Relaxed structures from a DFT study of atomic N adsorbed on fluorinated β-Ga2O3(010), with 2.9 terminal F and 8.7 bridging F per nm²

They can include metastable forms and reference structures, such as a clean host or a free molecule. Learned potentials proposed many of the starting structures, and made any amorphous part.

A slab (F32Ga48NO56, net moment 1 μB), relaxed in r2SCAN+rVV10 with the first 48 atoms held:
137
Lattice="11.595 0 0 -2.9132 11.8541 0 0 0 27" pbc="T T F"
F 0.421 1.846 5.002
F 6.207 1.847 5.006
F 2.45 10.017 5.001
F 8.243 10.016 5
F 1.438 5.93 5.186
F 7.235 5.929 5.186
F 4.337 5.929 5.371
F 10.134 5.93 5.371
Ga 0.072 5.023 6.224
Ga 5.868 5.022 6.224
Ga 2.802 6.839 6.224
Ga 8.6 6.838 6.224
F 1.545 0.019 6.572
F 7.342 0.02 6.572
Ga 1.179 1.976 6.566
Ga 6.975 1.976 6.567
O 1.456 3.825 6.609
F 4.438 3.794 6.647
O 7.253 3.825 6.608
F 10.237 3.793 6.646
O 1.418 8.035 6.608
O 7.216 8.034 6.609
F -1.565 8.067 6.646
F 4.232 8.066 6.645
Ga 1.692 9.885 6.566
Ga 7.489 9.884 6.566
F 1.327 11.842 6.574
F 7.125 11.844 6.573
O 0.003 5.939 7.832
O 2.871 5.923 7.832
O 5.801 5.938 7.832
O 8.669 5.922 7.832
O 2.711 2.022 7.922
O 8.508 2.022 7.923
Ga 2.882 4.02 7.894
Ga 8.68 4.019 7.893
Ga -0.009 7.841 7.893
Ga 5.79 7.84 7.894
O 0.161 9.838 7.921
O 5.959 9.839 7.92
Ga 4.268 1.071 8.055
Ga 10.066 1.071 8.054
O 0.104 1.823 8.086
O 5.9 1.823 8.087
O 2.77 10.037 8.085
O 8.567 10.038 8.085
Ga -1.396 10.79 8.053
Ga 4.402 10.79 8.053
Ga -0.039 4.846 9.319
Ga 5.759 4.86 9.33
Ga 2.913 7.016 9.318
Ga 8.701 7.011 9.329
O 4.16 3.969 9.375
O 9.947 3.972 9.375
O -1.285 7.883 9.369
O 4.522 7.895 9.394
O 7.323 3.846 9.474
O 1.539 3.854 9.459
O 1.341 8.018 9.47
O 7.125 8.016 9.48
Ga 7.324 9.999 9.545
O 10.059 0.05 9.575
O 4.265 0.06 9.59
Ga 7.137 1.843 9.563
Ga 1.348 1.867 9.555
Ga 1.545 10.002 9.568
O -1.384 11.813 9.574
O 4.408 11.774 9.615
O 2.808 5.981 10.85
Ga 2.974 4.069 10.886
Ga 8.768 4.072 10.89
O 0.064 5.871 10.852
O 5.846 5.872 10.886
O 8.576 5.987 10.869
Ga -0.124 7.781 10.891
Ga 5.684 7.789 10.937
O 2.78 2.09 10.982
O 8.574 2.073 10.961
O 0.088 9.779 10.979
O 8.57 9.855 11.001
Ga 4.343 1.083 11.134
Ga 10.157 1.1 11.102
O 5.972 1.922 11.091
O 0.16 1.982 11.05
O 5.897 9.773 11.065
O 2.703 9.909 11.102
Ga -1.459 10.803 11.112
Ga 4.316 10.777 11.188
O 4.207 4.096 12.367
O 10.014 4.11 12.356
Ga 5.85 4.817 12.392
Ga 0.037 4.886 12.398
Ga 2.766 6.994 12.373
Ga 8.576 6.982 12.419
O -1.368 7.704 12.357
O 4.402 7.754 12.394
O 1.581 3.912 12.518
O 7.404 3.877 12.533
O 1.219 7.942 12.505
Ga 7.411 9.9 12.494
O 7.251 11.813 12.526
O 1.471 0.022 12.606
O 4.303 0.017 12.639
Ga 1.371 1.925 12.571
Ga 7.239 1.873 12.563
O 7.028 7.973 12.571
Ga 1.399 9.957 12.558
O 4.332 11.807 12.734
F 8.99 9.643 13.685
F -0.167 2.052 13.786
F 5.674 2.105 13.815
O 8.706 2.058 13.759
F 2.712 5.892 13.841
O 2.796 2.134 13.86
Ga 8.955 3.903 13.876
Ga 3.106 3.972 13.875
F 0.058 5.948 13.89
F 5.913 5.91 13.88
F 8.573 5.88 13.876
Ga -0.31 7.918 13.88
F 2.826 9.746 13.867
O 0.022 9.757 13.86
Ga 5.314 7.745 14.013
Ga 9.956 0.728 14.207
Ga 4.167 0.958 14.229
Ga -1.362 10.96 14.22
O 6.644 10.171 14.259
N 5.46 9.622 14.427
Ga 4.149 11.047 14.439
F 8.639 11.774 15.049
F 5.573 0.054 15.23
F 2.822 0.033 15.29
F 8.44 0.215 15.376
F 3.94 4.082 15.404
F 4.336 7.354 15.414
F -1.065 7.778 15.445
F 9.611 4.052 15.479

A slab (F32Ga48NO56, net moment 1 μB), relaxed in r2SCAN+rVV10 with the first 48 atoms held:
137
Lattice="11.595 0 0 -2.9132 11.8541 0 0 0 27" pbc="T T F"
F 0.421 1.846 5.002
F 6.207 1.847 5.006
F 2.45 10.017 5.001
F 8.243 10.016 5
F 1.438 5.93 5.186
F 7.235 5.929 5.186
F 4.337 5.929 5.371
F 10.134 5.93 5.371
Ga 0.072 5.023 6.224
Ga 5.868 5.022 6.224
Ga 2.802 6.839 6.224
Ga 8.6 6.838 6.224
F 1.545 0.019 6.572
F 7.342 0.02 6.572
Ga 1.179 1.976 6.566
Ga 6.975 1.976 6.567
O 1.456 3.825 6.609
F 4.438 3.794 6.647
O 7.253 3.825 6.608
F 10.237 3.793 6.646
O 1.418 8.035 6.608
O 7.216 8.034 6.609
F -1.565 8.067 6.646
F 4.232 8.066 6.645
Ga 1.692 9.885 6.566
Ga 7.489 9.884 6.566
F 1.327 11.842 6.574
F 7.125 11.844 6.573
O 0.003 5.939 7.832
O 2.871 5.923 7.832
O 5.801 5.938 7.832
O 8.669 5.922 7.832
O 2.711 2.022 7.922
O 8.508 2.022 7.923
Ga 2.882 4.02 7.894
Ga 8.68 4.019 7.893
Ga -0.009 7.841 7.893
Ga 5.79 7.84 7.894
O 0.161 9.838 7.921
O 5.959 9.839 7.92
Ga 4.268 1.071 8.055
Ga 10.066 1.071 8.054
O 0.104 1.823 8.086
O 5.9 1.823 8.087
O 2.77 10.037 8.085
O 8.567 10.038 8.085
Ga -1.396 10.79 8.053
Ga 4.402 10.79 8.053
Ga -0.039 4.85 9.321
Ga 5.764 4.853 9.329
Ga 2.919 7.019 9.319
Ga 8.712 7 9.336
O 4.155 3.981 9.374
O 9.954 3.953 9.383
O -1.277 7.877 9.381
O 4.528 7.891 9.379
Ga 7.145 1.843 9.542
O 7.34 3.844 9.476
O 1.537 3.855 9.464
O 1.337 8.004 9.463
O 7.145 8.011 9.474
O 4.25 0.045 9.569
O 10.063 0.079 9.599
Ga 1.34 1.864 9.554
Ga 1.533 9.992 9.565
Ga 7.332 10.011 9.559
O -1.393 11.805 9.589
O 4.406 11.792 9.599
Ga 2.981 4.103 10.888
Ga 8.773 4.059 10.895
O 0.032 5.849 10.876
O 5.884 5.875 10.868
O 2.815 6.011 10.864
O 8.627 5.975 10.891
Ga -0.09 7.782 10.898
Ga 5.705 7.793 10.902
O 5.905 1.983 10.999
O 2.787 2.095 10.97
O 8.554 2.07 11.034
O 0.097 9.769 10.984
O 5.898 9.797 10.977
Ga 4.327 1.054 11.106
Ga 10.16 1.11 11.138
O 0.177 1.981 11.085
O 2.716 9.893 11.065
O 8.519 9.907 11.064
Ga -1.465 10.777 11.131
Ga 4.316 10.78 11.173
O 10.007 3.998 12.405
O 4.208 4.172 12.363
Ga 0.032 4.82 12.393
Ga 5.852 4.9 12.426
Ga 2.86 7.001 12.414
Ga 8.627 7.035 12.401
O -1.326 7.756 12.373
O 4.478 7.786 12.383
Ga 1.496 1.914 12.522
Ga 7.048 1.879 12.497
O 1.614 3.919 12.505
O 1.285 7.922 12.517
O 7.078 7.979 12.52
Ga 7.255 9.977 12.533
O 1.472 0.002 12.641
O 4.275 0.012 12.606
O 10.241 0.046 12.639
O 7.404 3.892 12.554
Ga 1.514 9.955 12.587
O 7.203 0.009 12.651
F 5.555 2.257 13.664
F 8.844 9.747 13.784
F 3.011 9.799 13.781
O 5.91 9.878 13.845
O 2.828 2.142 13.856
F -0.013 2.153 13.88
Ga 3.144 3.983 13.886
Ga 8.86 4.004 13.873
F 0.058 5.894 13.878
F 2.759 5.921 13.894
F 8.633 5.926 13.884
F 5.958 5.99 13.863
Ga -0.209 7.864 13.873
Ga 5.547 8.048 13.909
O 0.109 9.703 13.861
O 8.281 2.064 14.011
Ga 4.197 0.956 14.225
Ga -1.247 10.871 14.214
Ga 10.502 0.735 14.338
Ga 4.46 11.073 14.426
N 8.652 0.962 14.703
F 5.604 0.225 15.092
F 2.873 0.003 15.271
F -2.668 11.737 15.256
F 9.63 3.902 15.424
F 3.938 4.09 15.433
F 4.779 7.691 15.414
F -1.031 7.757 15.409
F 4.577 10.619 16.105

A slab (F32Ga48NO56, net moment 1 μB), relaxed in r2SCAN+rVV10 with the first 48 atoms held:
137
Lattice="11.595 0 0 -2.9132 11.8541 0 0 0 27" pbc="T T F"
F 0.421 1.846 5.002
F 6.207 1.847 5.006
F 2.45 10.017 5.001
F 8.243 10.016 5
F 1.438 5.93 5.186
F 7.235 5.929 5.186
F 4.337 5.929 5.371
F 10.134 5.93 5.371
Ga 0.072 5.023 6.224
Ga 5.868 5.022 6.224
Ga 2.802 6.839 6.224
Ga 8.6 6.838 6.224
F 1.545 0.019 6.572
F 7.342 0.02 6.572
Ga 1.179 1.976 6.566
Ga 6.975 1.976 6.567
O 1.456 3.825 6.609
F 4.438 3.794 6.647
O 7.253 3.825 6.608
F 10.237 3.793 6.646
O 1.418 8.035 6.608
O 7.216 8.034 6.609
F -1.565 8.067 6.646
F 4.232 8.066 6.645
Ga 1.692 9.885 6.566
Ga 7.489 9.884 6.566
F 1.327 11.842 6.574
F 7.125 11.844 6.573
O 0.003 5.939 7.832
O 2.871 5.923 7.832
O 5.801 5.938 7.832
O 8.669 5.922 7.832
O 2.711 2.022 7.922
O 8.508 2.022 7.923
Ga 2.882 4.02 7.894
Ga 8.68 4.019 7.893
Ga -0.009 7.841 7.893
Ga 5.79 7.84 7.894
O 0.161 9.838 7.921
O 5.959 9.839 7.92
Ga 4.268 1.071 8.055
Ga 10.066 1.071 8.054
O 0.104 1.823 8.086
O 5.9 1.823 8.087
O 2.77 10.037 8.085
O 8.567 10.038 8.085
Ga -1.396 10.79 8.053
Ga 4.402 10.79 8.053
Ga -0.033 4.851 9.323
Ga 5.765 4.851 9.324
Ga 2.907 7.011 9.323
Ga 8.705 7.01 9.323
O 4.159 3.971 9.374
O 9.956 3.971 9.373
O -1.285 7.89 9.373
O 4.513 7.89 9.374
O 1.54 3.849 9.471
O 7.336 3.848 9.471
O 1.335 8.013 9.471
O 7.131 8.012 9.47
O 4.263 0.064 9.592
O 10.064 0.06 9.587
Ga 1.343 1.858 9.56
Ga 7.14 1.855 9.561
Ga 1.532 10.005 9.561
Ga 7.329 10.002 9.56
O -1.392 11.8 9.587
O 4.408 11.796 9.59
Ga 2.989 4.077 10.892
Ga 8.786 4.075 10.892
O 0.067 5.873 10.864
O 5.86 5.872 10.867
O 2.811 5.99 10.867
O 8.605 5.988 10.864
Ga -0.114 7.785 10.891
Ga 5.682 7.784 10.892
O 2.791 2.085 10.987
O 8.591 2.084 10.981
O 0.081 9.776 10.981
O 5.881 9.775 10.986
Ga 4.364 1.082 11.139
Ga 10.162 1.082 11.129
O 0.17 1.965 11.077
O 5.973 1.954 11.08
O 2.699 9.906 11.08
O 8.502 9.895 11.077
Ga -1.49 10.779 11.128
Ga 4.308 10.779 11.138
O 4.228 4.106 12.368
O 10.025 4.113 12.367
Ga 0.062 4.865 12.4
Ga 5.86 4.857 12.4
Ga 2.812 7.002 12.4
Ga 8.61 6.996 12.4
O -1.353 7.747 12.367
O 4.442 7.758 12.369
O 1.619 3.913 12.531
O 7.419 3.911 12.528
O 7.053 7.947 12.531
O 1.254 7.951 12.531
O 1.455 0.01 12.619
O 4.318 0.003 12.637
O 7.273 0.003 12.635
Ga 1.446 1.913 12.555
Ga 7.25 1.907 12.559
Ga 7.226 9.948 12.555
Ga 1.422 9.953 12.559
O 7.219 11.85 12.62
F 5.71 2.133 13.797
O 8.675 2.104 13.844
F -0.101 2.152 13.808
F 8.772 9.708 13.808
O -0.005 9.757 13.842
F 2.955 9.752 13.803
O 2.859 2.113 13.854
Ga 3.147 3.961 13.883
Ga 8.945 3.953 13.883
F 0.092 5.947 13.88
F 2.789 5.916 13.881
F 5.883 5.944 13.88
F 8.58 5.914 13.88
Ga -0.273 7.907 13.883
Ga 5.525 7.899 13.883
O 5.814 9.746 13.855
Ga 10.077 0.921 14.227
Ga -1.406 10.94 14.226
Ga 4.206 0.906 14.258
Ga 4.467 10.951 14.26
F 11.592 0.003 15.076
N 5.817 0.036 15.207
F 2.794 0.001 15.295
F 8.796 0.005 15.297
F 3.917 4.08 15.444
F 4.75 7.779 15.442
F 9.698 4.089 15.45
F -1.024 7.772 15.451
F 6.004 0.407 16.489
